Relaxed structures from a DFT study of O at the Σ13 (320)[001] symmetric tilt grain boundary in fcc Cu

They can include metastable forms and reference structures, such as a clean host or a free molecule. Learned potentials proposed many of the starting structures, and made any amorphous part.

A periodic cell (Cu150O), relaxed in r2SCAN with the first 24 atoms held:
151
Lattice="5.3635 6.4461 0 -5.3635 6.4461 0 0 0 25.2424" pbc="T T T"
Cu -1.787 2.502 0
Cu 1.788 2.502 0
Cu -3.575 6.273 0
Cu 0 6.273 0
Cu 3.576 6.273 0
Cu 0 8.948 0
Cu -1.787 4.928 1.133
Cu 1.788 4.928 1.133
Cu 0 11.374 1.133
Cu 0 1.008 1.271
Cu -1.787 7.453 1.271
Cu 1.788 7.454 1.271
Cu 0 3.432 1.736
Cu -1.787 9.878 1.736
Cu 1.788 9.878 1.736
Cu 0 3.432 23.506
Cu -1.787 9.878 23.506
Cu 1.788 9.878 23.506
Cu 0 1.008 23.971
Cu -1.787 7.453 23.971
Cu 1.788 7.454 23.971
Cu -1.787 4.928 24.109
Cu 1.788 4.928 24.109
Cu 0 11.374 24.109
Cu -3.576 5.951 2.445
Cu 0.001 5.951 2.445
Cu 3.576 5.951 2.445
Cu -3.576 8.449 2.708
Cu 0 8.449 2.709
Cu 3.575 8.449 2.709
Cu -1.787 4.425 3.432
Cu 1.788 4.424 3.434
Cu 0 10.87 3.432
Cu 0 0.507 3.806
Cu -1.787 6.953 3.806
Cu 1.789 6.951 3.808
Cu -0.001 2.955 4.271
Cu -1.787 9.401 4.272
Cu 1.788 9.402 4.272
Cu -3.575 5.438 4.87
Cu 0 5.437 4.873
Cu 3.576 5.438 4.872
Cu -3.577 7.933 5.247
Cu 0.001 7.932 5.247
Cu 3.575 7.932 5.246
Cu -1.788 3.942 5.842
Cu 1.788 3.942 5.844
Cu 0.001 10.388 5.843
Cu -1.788 6.431 6.294
Cu 1.788 6.427 6.3
Cu 0.001 12.878 6.294
Cu -0.001 2.47 6.742
Cu -1.788 8.915 6.743
Cu 1.788 8.913 6.745
Cu -3.575 4.93 7.335
Cu -0.003 4.926 7.337
Cu 3.58 4.926 7.337
Cu -3.577 7.424 7.72
Cu -0.001 7.42 7.719
Cu 3.575 7.421 7.718
Cu -1.793 3.454 8.304
Cu 1.788 3.457 8.312
Cu 0.006 9.9 8.305
Cu -1.792 5.912 8.782
Cu 1.787 5.902 8.784
Cu 0.005 12.358 8.782
Cu -0.008 1.988 9.164
Cu -1.779 8.433 9.164
Cu 1.788 8.433 9.165
Cu -3.575 4.424 9.857
Cu -0.027 4.418 9.858
Cu 3.604 4.418 9.859
Cu -3.575 6.913 10.164
Cu 0.003 6.901 10.154
Cu 3.573 6.9 10.153
Cu 1.788 2.947 10.771
Cu -1.818 2.981 10.831
Cu 0.031 9.427 10.833
Cu -1.816 5.41 11.338
Cu 1.788 5.45 11.283
Cu 0.03 11.857 11.338
Cu -0.027 1.473 11.475
Cu -1.76 7.92 11.476
Cu 1.788 7.922 11.486
Cu -0.244 3.869 12.621
O 1.789 3.87 12.62
Cu -3.574 6.623 12.622
Cu -0.011 6.589 12.623
Cu 3.588 6.59 12.622
Cu -1.543 10.319 12.623
Cu 1.788 10.337 12.621
Cu -0.026 1.475 13.768
Cu -1.76 7.921 13.769
Cu 1.788 7.921 13.759
Cu -1.817 5.411 13.905
Cu 0.031 11.858 13.907
Cu 1.788 5.451 13.962
Cu -1.818 2.981 14.41
Cu 0.032 9.428 14.41
Cu 1.788 2.949 14.471
Cu -3.574 6.914 15.08
Cu 0.003 6.901 15.091
Cu 3.574 6.902 15.091
Cu -3.575 4.425 15.386
Cu -0.028 4.418 15.383
Cu 3.605 4.419 15.384
Cu -0.007 1.988 16.079
Cu -1.779 8.435 16.08
Cu 1.788 8.434 16.078
Cu -1.792 5.912 16.462
Cu 1.789 5.902 16.459
Cu 0.006 12.359 16.462
Cu -1.794 3.454 16.939
Cu 1.788 3.458 16.93
Cu 0.006 9.9 16.938
Cu -3.575 7.425 17.524
Cu 0 7.421 17.525
Cu 3.577 7.421 17.526
Cu -3.576 4.93 17.909
Cu -0.004 4.926 17.906
Cu 3.58 4.927 17.906
Cu 0.001 2.47 18.501
Cu -1.787 8.916 18.501
Cu 1.789 8.913 18.497
Cu -1.788 6.431 18.949
Cu 1.788 6.428 18.943
Cu 0.001 12.878 18.95
Cu -1.789 3.942 19.401
Cu 1.788 3.942 19.398
Cu 0.002 10.388 19.401
Cu -3.575 7.933 19.996
Cu 0.002 7.932 19.996
Cu 3.576 7.932 19.997
Cu -3.576 5.439 20.373
Cu 0 5.438 20.37
Cu 3.576 5.438 20.369
Cu 0 2.955 20.971
Cu -1.786 9.401 20.971
Cu 1.789 9.402 20.971
Cu 0 0.507 21.437
Cu -1.787 6.953 21.436
Cu 1.788 6.952 21.434
Cu -1.787 4.425 21.81
Cu 1.789 4.425 21.808
Cu 0 10.871 21.81
Cu -3.574 8.45 22.534
Cu 0.001 8.45 22.534
Cu 3.576 8.449 22.535
Cu -3.575 5.952 22.797
Cu 0.001 5.952 22.797
Cu 3.575 5.951 22.797

A periodic cell (Cu150O), relaxed in r2SCAN with the first 24 atoms held:
151
Lattice="5.3635 6.4461 0 -5.3635 6.4461 0 0 0 25.2424" pbc="T T T"
Cu -1.787 2.502 0
Cu 1.788 2.502 0
Cu -3.575 6.273 0
Cu 0 6.273 0
Cu 3.576 6.273 0
Cu 0 8.948 0
Cu -1.787 4.928 1.133
Cu 1.788 4.928 1.133
Cu 0 11.374 1.133
Cu 0 1.008 1.271
Cu -1.787 7.453 1.271
Cu 1.788 7.454 1.271
Cu 0 3.432 1.736
Cu -1.787 9.878 1.736
Cu 1.788 9.878 1.736
Cu 0 3.432 23.506
Cu -1.787 9.878 23.506
Cu 1.788 9.878 23.506
Cu 0 1.008 23.971
Cu -1.787 7.453 23.971
Cu 1.788 7.454 23.971
Cu -1.787 4.928 24.109
Cu 1.788 4.928 24.109
Cu 0 11.374 24.109
Cu -3.576 5.951 2.446
Cu 0 5.951 2.445
Cu 3.576 5.952 2.446
Cu -3.575 8.449 2.71
Cu 0 8.449 2.711
Cu 3.576 8.45 2.711
Cu -1.79 4.425 3.433
Cu 1.789 4.425 3.435
Cu -0.001 10.871 3.434
Cu -0.001 0.507 3.809
Cu -1.789 6.952 3.807
Cu 1.788 6.952 3.806
Cu 0.001 2.956 4.274
Cu -1.788 9.401 4.275
Cu 1.787 9.402 4.276
Cu -3.579 5.438 4.875
Cu 0 5.437 4.869
Cu 3.576 5.437 4.875
Cu 0 7.932 5.249
Cu 3.574 7.932 5.247
Cu -3.575 7.933 5.25
Cu -1.791 3.945 5.843
Cu 1.791 3.943 5.849
Cu 0 10.389 5.848
Cu -1.79 6.431 6.293
Cu 1.786 6.429 6.293
Cu -0.003 12.879 6.299
Cu -0.003 2.471 6.742
Cu 1.785 8.918 6.748
Cu -1.787 8.918 6.75
Cu -3.578 4.931 7.344
Cu 0.001 4.93 7.332
Cu 3.581 4.929 7.347
Cu -3.58 7.423 7.72
Cu -0.002 7.423 7.72
Cu 3.569 7.422 7.716
Cu -1.791 3.46 8.305
Cu 1.787 3.456 8.319
Cu 0 9.903 8.323
Cu -1.785 5.913 8.778
Cu 1.789 5.906 8.781
Cu -0.003 12.354 8.793
Cu -0.008 1.988 9.159
Cu -1.787 8.429 9.169
Cu 1.788 8.431 9.166
Cu -3.583 4.41 9.875
Cu -0.01 4.433 9.851
Cu 3.576 4.407 9.891
Cu 3.568 6.898 10.149
Cu -3.569 6.891 10.153
Cu 0.013 6.917 10.155
Cu -1.793 2.996 10.817
Cu 1.807 2.979 10.79
Cu 0.008 9.41 10.866
Cu -1.797 5.434 11.313
Cu 1.773 5.43 11.32
Cu 0.005 11.815 11.341
Cu -0.048 1.392 11.453
Cu -1.778 7.923 11.481
Cu 1.817 7.942 11.486
O 1.023 2.634 12.621
Cu -0.17 4.14 12.624
Cu -3.564 6.49 12.622
Cu 3.558 6.518 12.621
Cu 0.007 6.645 12.623
Cu -1.711 10.35 12.622
Cu 1.826 10.322 12.621
Cu -0.048 1.392 13.789
Cu -1.778 7.924 13.765
Cu 1.818 7.942 13.758
Cu -1.798 5.433 13.931
Cu 1.774 5.431 13.927
Cu 0.005 11.815 13.904
Cu -1.792 2.995 14.427
Cu 0.009 9.41 14.377
Cu 1.808 2.98 14.454
Cu -3.569 6.892 15.092
Cu 0.014 6.917 15.091
Cu 3.57 6.897 15.094
Cu -3.583 4.41 15.368
Cu -0.01 4.433 15.392
Cu 3.578 4.407 15.354
Cu -0.006 1.987 16.083
Cu -1.787 8.429 16.076
Cu 1.788 8.43 16.078
Cu -1.785 5.912 16.466
Cu 1.791 5.905 16.463
Cu -0.002 12.354 16.451
Cu -1.792 3.459 16.938
Cu 1.788 3.456 16.924
Cu 0.001 9.902 16.92
Cu -3.579 7.423 17.523
Cu 0 7.423 17.525
Cu 3.571 7.421 17.527
Cu -3.579 4.93 17.899
Cu 0.001 4.929 17.911
Cu 3.581 4.929 17.897
Cu -0.002 2.471 18.5
Cu -1.786 8.917 18.494
Cu 1.785 8.916 18.495
Cu -1.788 6.431 18.95
Cu -0.001 12.878 18.945
Cu 1.787 6.428 18.951
Cu -1.791 3.944 19.4
Cu 1.791 3.943 19.393
Cu -0.001 10.388 19.396
Cu -3.574 7.933 19.994
Cu 0.001 7.932 19.995
Cu 3.575 7.932 19.997
Cu -3.579 5.438 20.368
Cu -0.001 5.437 20.373
Cu 3.576 5.436 20.368
Cu 0.002 2.956 20.969
Cu -1.786 9.401 20.968
Cu 1.787 9.402 20.968
Cu 0 0.507 21.434
Cu -1.788 6.953 21.436
Cu 1.788 6.952 21.436
Cu -1.79 4.425 21.81
Cu 1.79 4.424 21.807
Cu 0 10.871 21.809
Cu -3.575 8.449 22.533
Cu 0 8.449 22.532
Cu 3.576 8.45 22.532
Cu -3.576 5.951 22.796
Cu 0 5.951 22.797
Cu 3.576 5.952 22.796

A periodic cell (Cu149O), relaxed in r2SCAN with the first 24 atoms held:
150
Lattice="5.3635 6.4461 0 -5.3635 6.4461 0 0 0 25.2424" pbc="T T T"
Cu -1.787 2.502 0
Cu 1.788 2.502 0
Cu -3.575 6.273 0
Cu 0 6.273 0
Cu 3.576 6.273 0
Cu 0 8.948 0
Cu -1.787 4.928 1.133
Cu 1.788 4.928 1.133
Cu 0 11.374 1.133
Cu 0 1.008 1.271
Cu -1.787 7.453 1.271
Cu 1.788 7.454 1.271
Cu 0 3.432 1.736
Cu -1.787 9.878 1.736
Cu 1.788 9.878 1.736
Cu 0 3.432 23.506
Cu -1.787 9.878 23.506
Cu 1.788 9.878 23.506
Cu 0 1.008 23.971
Cu -1.787 7.453 23.971
Cu 1.788 7.454 23.971
Cu -1.787 4.928 24.109
Cu 1.788 4.928 24.109
Cu 0 11.374 24.109
Cu 0 5.947 2.454
Cu 3.575 5.948 2.454
Cu -3.575 5.953 2.452
Cu -3.575 8.448 2.721
Cu 0.002 8.447 2.721
Cu 3.574 8.447 2.722
Cu -1.789 4.423 3.442
Cu 1.788 4.419 3.445
Cu 0.002 10.869 3.442
Cu -0.004 0.504 3.821
Cu 1.787 6.946 3.82
Cu -1.783 6.951 3.821
Cu -0.005 2.95 4.291
Cu -1.783 9.397 4.291
Cu 1.788 9.397 4.298
Cu -3.575 5.44 4.882
Cu 0.001 5.428 4.891
Cu 3.575 5.427 4.89
Cu -3.575 7.928 5.265
Cu 0.009 7.924 5.273
Cu 3.566 7.923 5.274
Cu -1.792 3.935 5.864
Cu 1.788 3.926 5.871
Cu 0.005 10.383 5.864
Cu -1.778 6.428 6.316
Cu 1.788 6.411 6.318
Cu -0.01 12.873 6.315
Cu -0.013 2.46 6.772
Cu -1.775 8.907 6.77
Cu 1.788 8.907 6.799
Cu -3.576 4.938 7.338
Cu 0 4.906 7.371
Cu 3.576 4.906 7.371
Cu -3.576 7.43 7.737
Cu 0.022 7.409 7.761
Cu 3.553 7.408 7.76
Cu 1.788 3.436 8.359
Cu -1.812 3.451 8.354
Cu 0.025 9.896 8.352
Cu -1.776 5.918 8.798
Cu 1.788 5.864 8.832
Cu -0.013 12.363 8.799
Cu -0.029 1.99 9.189
Cu -1.759 8.436 9.188
Cu 1.788 8.378 9.268
Cu -3.576 4.481 9.815
Cu -0.036 4.379 9.948
Cu 3.612 4.38 9.945
Cu -3.577 6.941 10.163
Cu 0.024 6.879 10.19
Cu 3.553 6.88 10.192
Cu -1.856 2.945 10.896
Cu 1.789 2.978 10.911
Cu 0.067 9.39 10.895
Cu -1.824 5.426 11.336
Cu 1.788 5.414 11.349
Cu 0.035 11.872 11.335
Cu -0.019 1.497 11.481
Cu -1.77 7.941 11.479
O 1.787 8.918 11.739
Cu -0.021 3.928 12.627
Cu -0.03 6.53 12.593
Cu 3.606 6.53 12.594
Cu -3.576 6.685 12.634
Cu -1.765 10.376 12.624
Cu 1.787 10.59 12.754
Cu 1.787 7.971 13.439
Cu -0.04 1.558 13.745
Cu -1.747 8.004 13.743
Cu 1.788 5.449 13.87
Cu -1.792 5.487 13.924
Cu 0.004 11.933 13.924
Cu 1.788 3.023 14.335
Cu -1.816 3.048 14.387
Cu 0.029 9.494 14.387
Cu 0.058 6.973 15.01
Cu 3.518 6.973 15.011
Cu -3.575 7.001 15.075
Cu 0.003 4.459 15.332
Cu 3.572 4.459 15.329
Cu -3.575 4.51 15.372
Cu 1.788 8.481 15.931
Cu -1.765 8.483 16.05
Cu -0.023 2.037 16.051
Cu 1.788 5.942 16.427
Cu -1.759 5.978 16.43
Cu -0.028 12.424 16.43
Cu -1.804 3.509 16.9
Cu 1.787 3.49 16.889
Cu 0.016 9.954 16.899
Cu -3.575 7.471 17.498
Cu 0.026 7.467 17.474
Cu 3.55 7.467 17.475
Cu -3.577 4.99 17.876
Cu 0.002 4.964 17.875
Cu 3.573 4.963 17.874
Cu 1.788 8.954 18.436
Cu -0.011 2.506 18.467
Cu -1.777 8.951 18.466
Cu -0.009 0.024 18.923
Cu -1.778 6.47 18.923
Cu 1.787 6.46 18.923
Cu -1.794 3.978 19.374
Cu 1.788 3.967 19.373
Cu 0.006 10.425 19.374
Cu -3.575 7.961 19.973
Cu 0.007 7.958 19.966
Cu 3.569 7.959 19.966
Cu -3.576 5.469 20.352
Cu 0.001 5.459 20.353
Cu 3.575 5.46 20.352
Cu -0.004 2.975 20.95
Cu -1.783 9.421 20.949
Cu 1.788 9.423 20.939
Cu -0.002 0.526 21.421
Cu -1.785 6.971 21.422
Cu 1.788 6.969 21.422
Cu -1.79 4.44 21.799
Cu 1.788 4.436 21.798
Cu 0.002 10.886 21.799
Cu -3.575 8.458 22.518
Cu 0.003 8.459 22.519
Cu 3.573 8.459 22.519
Cu -3.575 5.959 22.79
Cu 0 5.957 22.789
Cu 3.576 5.958 22.789

A periodic cell (Cu150O), relaxed in r2SCAN with the first 24 atoms held:
151
Lattice="5.3635 6.4461 0 -5.3635 6.4461 0 0 0 25.2424" pbc="T T T"
Cu -1.787 2.502 0
Cu 1.788 2.502 0
Cu -3.575 6.273 0
Cu 0 6.273 0
Cu 3.576 6.273 0
Cu 0 8.948 0
Cu -1.787 4.928 1.133
Cu 1.788 4.928 1.133
Cu 0 11.374 1.133
Cu 0 1.008 1.271
Cu -1.787 7.453 1.271
Cu 1.788 7.454 1.271
Cu 0 3.432 1.736
Cu -1.787 9.878 1.736
Cu 1.788 9.878 1.736
Cu 0 3.432 23.506
Cu -1.787 9.878 23.506
Cu 1.788 9.878 23.506
Cu 0 1.008 23.971
Cu -1.787 7.453 23.971
Cu 1.788 7.454 23.971
Cu -1.787 4.928 24.109
Cu 1.788 4.928 24.109
Cu 0 11.374 24.109
Cu -3.574 5.944 2.443
Cu -0.002 5.946 2.443
Cu 3.576 5.944 2.442
Cu -3.576 8.441 2.704
Cu 0.001 8.441 2.706
Cu 3.576 8.441 2.704
Cu -1.787 4.413 3.429
Cu 1.783 4.411 3.425
Cu 0.005 10.858 3.425
Cu 0.001 0.489 3.797
Cu -1.788 6.938 3.806
Cu 1.787 6.935 3.799
Cu -0.004 2.934 4.267
Cu -1.788 9.384 4.263
Cu 1.792 9.381 4.267
Cu -3.57 5.417 4.867
Cu -0.004 5.416 4.867
Cu 3.576 5.41 4.858
Cu -3.579 7.907 5.237
Cu 0.002 7.906 5.238
Cu 3.576 7.901 5.236
Cu -1.788 3.913 5.837
Cu 1.777 3.912 5.824
Cu 0.011 10.357 5.824
Cu -1.788 6.4 6.296
Cu 1.791 6.394 6.279
Cu -0.003 12.841 6.277
Cu -0.01 2.43 6.735
Cu -1.788 8.883 6.718
Cu 1.797 8.876 6.735
Cu -3.569 4.888 7.331
Cu -0.005 4.889 7.332
Cu 3.575 4.889 7.3
Cu -3.599 7.372 7.705
Cu 0.022 7.371 7.705
Cu 3.575 7.382 7.714
Cu -1.788 3.415 8.309
Cu 1.777 3.401 8.27
Cu 0.011 9.847 8.27
Cu -1.788 5.848 8.797
Cu 1.792 5.855 8.767
Cu -0.005 12.302 8.767
Cu -1.788 8.317 9.08
Cu -0.017 1.942 9.162
Cu 1.805 8.386 9.163
Cu 3.576 4.413 9.729
Cu -3.566 4.369 9.873
Cu -0.01 4.368 9.874
Cu -3.61 6.839 10.139
Cu 0.034 6.84 10.139
Cu 3.575 6.86 10.163
Cu 1.705 2.903 10.762
Cu 0.081 9.35 10.759
Cu -1.788 2.94 10.874
Cu -1.788 5.331 11.358
Cu 1.776 5.384 11.354
Cu -1.788 7.725 11.442
O -1.788 9.681 11.366
Cu 0.012 11.83 11.354
Cu -0.017 1.436 11.485
Cu 1.802 7.883 11.487
Cu 0.005 3.891 12.637
Cu -3.582 6.556 12.63
Cu 0.007 6.554 12.63
Cu 3.575 6.618 12.648
Cu 1.782 10.336 12.639
Cu -1.787 10.523 13.071
Cu 0.024 1.529 13.759
Cu -1.787 7.945 13.764
Cu 1.764 7.974 13.761
Cu -1.788 5.428 13.904
Cu 1.751 5.463 13.961
Cu 0.038 11.91 13.961
Cu -1.788 3.005 14.37
Cu 1.778 3.015 14.477
Cu 0.013 9.462 14.479
Cu -3.567 6.947 15.091
Cu -0.007 6.946 15.091
Cu 3.576 6.958 15.091
Cu -3.552 4.449 15.38
Cu -0.024 4.447 15.378
Cu 3.576 4.482 15.458
Cu -0.004 2.015 16.08
Cu -1.787 8.48 16.08
Cu 1.792 8.461 16.081
Cu -1.788 5.945 16.463
Cu 1.776 5.95 16.481
Cu 0.014 12.397 16.481
Cu -1.788 3.481 16.931
Cu 1.774 3.493 16.962
Cu 0.014 9.94 16.963
Cu 3.576 7.444 17.53
Cu -3.57 7.456 17.528
Cu -0.004 7.456 17.528
Cu -3.566 4.958 17.912
Cu -0.011 4.957 17.912
Cu 3.576 4.959 17.926
Cu -0.003 2.49 18.501
Cu -1.788 8.945 18.501
Cu 1.793 8.936 18.501
Cu 0.005 0.007 18.961
Cu -1.788 6.456 18.954
Cu 1.783 6.453 18.959
Cu -1.788 3.96 19.403
Cu 1.782 3.964 19.412
Cu 0.006 10.41 19.412
Cu 3.577 7.946 20
Cu -3.574 7.951 20
Cu 0 7.951 20
Cu -3.572 5.454 20.377
Cu -0.004 5.454 20.376
Cu 3.576 5.453 20.378
Cu -0.001 2.967 20.971
Cu -1.787 9.416 20.971
Cu 1.79 9.413 20.972
Cu 0.001 0.519 21.443
Cu -1.788 6.965 21.441
Cu 1.786 6.964 21.442
Cu -1.787 4.433 21.812
Cu 1.786 4.434 21.814
Cu 0.002 10.88 21.814
Cu -3.575 8.456 22.535
Cu 0 8.456 22.535
Cu 3.576 8.454 22.535
Cu -3.575 5.957 22.8
Cu 0 5.957 22.8
Cu 3.576 5.955 22.799

A periodic cell (Cu150O), relaxed in r2SCAN with the first 24 atoms held:
151
Lattice="5.3635 6.4461 0 -5.3635 6.4461 0 0 0 25.2424" pbc="T T T"
Cu -1.787 2.502 0
Cu 1.788 2.502 0
Cu -3.575 6.273 0
Cu 0 6.273 0
Cu 3.576 6.273 0
Cu 0 8.948 0
Cu -1.787 4.928 1.133
Cu 1.788 4.928 1.133
Cu 0 11.374 1.133
Cu 0 1.008 1.271
Cu -1.787 7.453 1.271
Cu 1.788 7.454 1.271
Cu 0 3.432 1.736
Cu -1.787 9.878 1.736
Cu 1.788 9.878 1.736
Cu 0 3.432 23.506
Cu -1.787 9.878 23.506
Cu 1.788 9.878 23.506
Cu 0 1.008 23.971
Cu -1.787 7.453 23.971
Cu 1.788 7.454 23.971
Cu -1.787 4.928 24.109
Cu 1.788 4.928 24.109
Cu 0 11.374 24.109
Cu -3.575 5.95 2.446
Cu 0 5.952 2.447
Cu 3.576 5.952 2.444
Cu -3.576 8.449 2.71
Cu 0 8.45 2.712
Cu 3.576 8.45 2.712
Cu -1.787 4.425 3.434
Cu 1.787 4.425 3.435
Cu 0.001 10.871 3.433
Cu 0.001 0.507 3.807
Cu -1.788 6.953 3.808
Cu 1.788 6.953 3.807
Cu -0.001 2.956 4.275
Cu -1.789 9.403 4.274
Cu 1.789 9.403 4.275
Cu -3.573 5.439 4.875
Cu 0 5.438 4.875
Cu 3.577 5.438 4.868
Cu -3.577 7.934 5.25
Cu 0.001 7.933 5.247
Cu 3.575 7.933 5.248
Cu -1.787 3.944 5.848
Cu 1.784 3.944 5.85
Cu 0.002 10.392 5.843
Cu -1.787 6.433 6.3
Cu 1.789 6.431 6.293
Cu 0 12.879 6.293
Cu -0.001 2.473 6.75
Cu -1.786 8.918 6.743
Cu 1.79 8.919 6.749
Cu -3.574 4.932 7.344
Cu -0.005 4.931 7.347
Cu 3.573 4.931 7.332
Cu -3.574 7.426 7.721
Cu 0.004 7.422 7.717
Cu 3.575 7.425 7.72
Cu -1.789 3.458 8.323
Cu 1.788 3.457 8.319
Cu 0.004 9.908 8.305
Cu -1.786 5.909 8.793
Cu 1.785 5.907 8.781
Cu -0.004 12.362 8.776
Cu -0.002 1.985 9.168
Cu -1.781 8.435 9.159
Cu 1.787 8.432 9.166
Cu -3.57 4.412 9.875
Cu -0.002 4.409 9.891
Cu 3.585 4.435 9.852
Cu -3.583 6.894 10.152
Cu 0.006 6.898 10.151
Cu 3.561 6.92 10.154
Cu 1.768 2.981 10.788
Cu 0.004 9.444 10.817
Cu -1.797 2.966 10.867
Cu -1.794 5.371 11.34
Cu 1.801 5.433 11.32
Cu 0.009 11.882 11.313
Cu -0.011 1.48 11.48
Cu -1.741 7.841 11.453
Cu 1.757 7.944 11.487
Cu -0.077 3.906 12.621
Cu -3.589 6.491 12.622
Cu 0.016 6.52 12.622
Cu 3.568 6.649 12.622
O -2.81 9.082 12.622
Cu 1.748 10.324 12.622
Cu -1.618 10.591 12.621
Cu -0.009 1.479 13.764
Cu -1.741 7.84 13.79
Cu 1.757 7.944 13.759
Cu -1.794 5.37 13.903
Cu 1.802 5.432 13.925
Cu 0.009 11.882 13.933
Cu -1.796 2.965 14.377
Cu 0.005 9.444 14.426
Cu 1.769 2.98 14.454
Cu -3.583 6.894 15.091
Cu 0.006 6.898 15.094
Cu 3.562 6.919 15.09
Cu -3.569 4.411 15.369
Cu -0.001 4.408 15.351
Cu 3.585 4.434 15.392
Cu -0.001 1.984 16.075
Cu -1.78 8.434 16.084
Cu 1.787 8.432 16.078
Cu -1.785 5.908 16.45
Cu 1.786 5.906 16.463
Cu -0.003 12.361 16.468
Cu -1.789 3.457 16.92
Cu 1.788 3.457 16.923
Cu 0.003 9.908 16.938
Cu -3.571 7.425 17.523
Cu 0.005 7.422 17.528
Cu 3.577 7.424 17.524
Cu -3.574 4.932 17.899
Cu -0.005 4.93 17.895
Cu 3.574 4.93 17.911
Cu -0.001 2.472 18.493
Cu -1.785 8.918 18.5
Cu 1.791 8.918 18.495
Cu -1.787 6.433 18.943
Cu 1.789 6.43 18.95
Cu 0.002 12.878 18.95
Cu -1.788 3.943 19.395
Cu 1.785 3.944 19.393
Cu 0.003 10.392 19.4
Cu -3.576 7.934 19.993
Cu 0.003 7.934 19.997
Cu 3.576 7.933 19.996
Cu -3.573 5.439 20.368
Cu 0 5.438 20.366
Cu 3.576 5.438 20.373
Cu 0 2.956 20.968
Cu -1.789 9.403 20.968
Cu 1.789 9.403 20.969
Cu 0.001 0.507 21.436
Cu -1.787 6.954 21.434
Cu 1.789 6.953 21.436
Cu -1.786 4.426 21.808
Cu 1.788 4.425 21.807
Cu 0.001 10.871 21.81
Cu -3.575 8.45 22.532
Cu -0.001 8.45 22.531
Cu 3.576 8.45 22.532
Cu -3.575 5.951 22.796
Cu 0 5.951 22.795
Cu 3.576 5.952 22.797

A periodic cell (Cu150O), relaxed in r2SCAN with the first 24 atoms held:
151
Lattice="5.3635 6.4461 0 -5.3635 6.4461 0 0 0 25.2424" pbc="T T T"
Cu -1.787 2.502 0
Cu 1.788 2.502 0
Cu -3.575 6.273 0
Cu 0 6.273 0
Cu 3.576 6.273 0
Cu 0 8.948 0
Cu -1.787 4.928 1.133
Cu 1.788 4.928 1.133
Cu 0 11.374 1.133
Cu 0 1.008 1.271
Cu -1.787 7.453 1.271
Cu 1.788 7.454 1.271
Cu 0 3.432 1.736
Cu -1.787 9.878 1.736
Cu 1.788 9.878 1.736
Cu 0 3.432 23.506
Cu -1.787 9.878 23.506
Cu 1.788 9.878 23.506
Cu 0 1.008 23.971
Cu -1.787 7.453 23.971
Cu 1.788 7.454 23.971
Cu -1.787 4.928 24.109
Cu 1.788 4.928 24.109
Cu 0 11.374 24.109
Cu -3.575 5.944 2.446
Cu 0 5.944 2.446
Cu 3.576 5.945 2.445
Cu -3.576 8.44 2.709
Cu -0.001 8.441 2.706
Cu 3.577 8.441 2.706
Cu -1.788 4.41 3.43
Cu 1.788 4.41 3.435
Cu 0.001 10.857 3.431
Cu 0 0.49 3.805
Cu -1.788 6.935 3.806
Cu 1.788 6.936 3.799
Cu 0.001 2.936 4.268
Cu -1.789 9.381 4.269
Cu 1.788 9.383 4.269
Cu -3.575 5.413 4.87
Cu -0.004 5.408 4.867
Cu 3.58 5.408 4.867
Cu -3.576 7.901 5.244
Cu 0.001 7.904 5.237
Cu 3.573 7.905 5.237
Cu -1.79 3.91 5.839
Cu 0.001 10.357 5.84
Cu 1.788 3.907 5.851
Cu -1.787 6.393 6.293
Cu 1.787 6.387 6.265
Cu -0.001 12.84 6.291
Cu -0.005 2.431 6.733
Cu -1.784 8.876 6.733
Cu 1.787 8.884 6.74
Cu -3.576 4.894 7.332
Cu -0.007 4.884 7.343
Cu 3.583 4.884 7.343
Cu -3.577 7.369 7.725
Cu 0.018 7.375 7.694
Cu 3.555 7.376 7.693
Cu -1.809 3.422 8.313
Cu 1.788 3.374 8.284
Cu 0.02 9.868 8.314
Cu 1.788 5.9 8.718
Cu -1.786 5.864 8.801
Cu -0.002 12.311 8.8
Cu -0.067 1.904 9.115
Cu -1.721 8.351 9.117
Cu 1.787 8.395 9.177
Cu -0.067 4.344 9.892
Cu -3.576 4.393 9.87
Cu -1.72 10.793 9.891
Cu 0.036 6.837 10.141
Cu 3.539 6.839 10.141
Cu -3.576 6.908 10.153
O 1.79 3.712 10.314
Cu -1.852 2.952 10.886
Cu 0.062 9.399 10.888
Cu -1.825 5.387 11.35
Cu -0.085 1.424 11.416
Cu 1.787 5.37 11.409
Cu -1.704 7.868 11.417
Cu 0.038 11.834 11.352
Cu 1.787 7.85 11.497
Cu 1.787 2.757 12.072
Cu -0.014 6.569 12.641
Cu 3.589 6.57 12.64
Cu -3.575 6.663 12.597
Cu 1.786 10.367 12.647
Cu -0.227 3.994 12.752
Cu -1.563 10.442 12.755
Cu 0.007 1.611 13.706
Cu -1.792 8.056 13.707
Cu 1.788 7.938 13.76
Cu 1.788 5.427 13.923
Cu -1.855 5.494 13.935
Cu 0.067 11.941 13.937
Cu -1.841 3.026 14.428
Cu 0.054 9.473 14.428
Cu 1.79 3.057 14.489
Cu -3.575 6.992 15.078
Cu -0.03 6.964 15.072
Cu 3.607 6.965 15.072
Cu -3.576 4.482 15.41
Cu -0.038 4.475 15.374
Cu 3.614 4.476 15.376
Cu -0.008 2.039 16.066
Cu -1.779 8.486 16.067
Cu 1.789 8.468 16.073
Cu 1.788 5.953 16.432
Cu -1.799 5.967 16.467
Cu 0.013 12.413 16.468
Cu -1.795 3.501 16.941
Cu 1.788 3.507 16.939
Cu 0.008 9.947 16.941
Cu -3.575 7.474 17.518
Cu 0.001 7.461 17.516
Cu 3.576 7.46 17.516
Cu -3.576 4.973 17.919
Cu -0.002 4.972 17.898
Cu 3.577 4.971 17.898
Cu -0.003 2.505 18.493
Cu 1.788 8.948 18.495
Cu -1.783 8.952 18.494
Cu -1.788 6.466 18.95
Cu 1.789 6.46 18.938
Cu 0 0.02 18.95
Cu -1.787 3.973 19.401
Cu 1.788 3.973 19.396
Cu 0 10.418 19.401
Cu -3.575 7.96 19.993
Cu 0.003 7.957 19.992
Cu 3.575 7.957 19.993
Cu -3.576 5.463 20.376
Cu 0.001 5.461 20.369
Cu 3.575 5.46 20.369
Cu 0 2.975 20.968
Cu -1.787 9.42 20.968
Cu 1.788 9.421 20.966
Cu -0.001 0.524 21.436
Cu -1.787 6.97 21.437
Cu 1.788 6.968 21.434
Cu -1.788 4.44 21.809
Cu 1.789 4.438 21.808
Cu -0.001 10.885 21.809
Cu -3.575 8.459 22.531
Cu 0.001 8.458 22.531
Cu 3.575 8.458 22.531
Cu -3.576 5.96 22.799
Cu 0.001 5.958 22.797
Cu 3.575 5.958 22.797
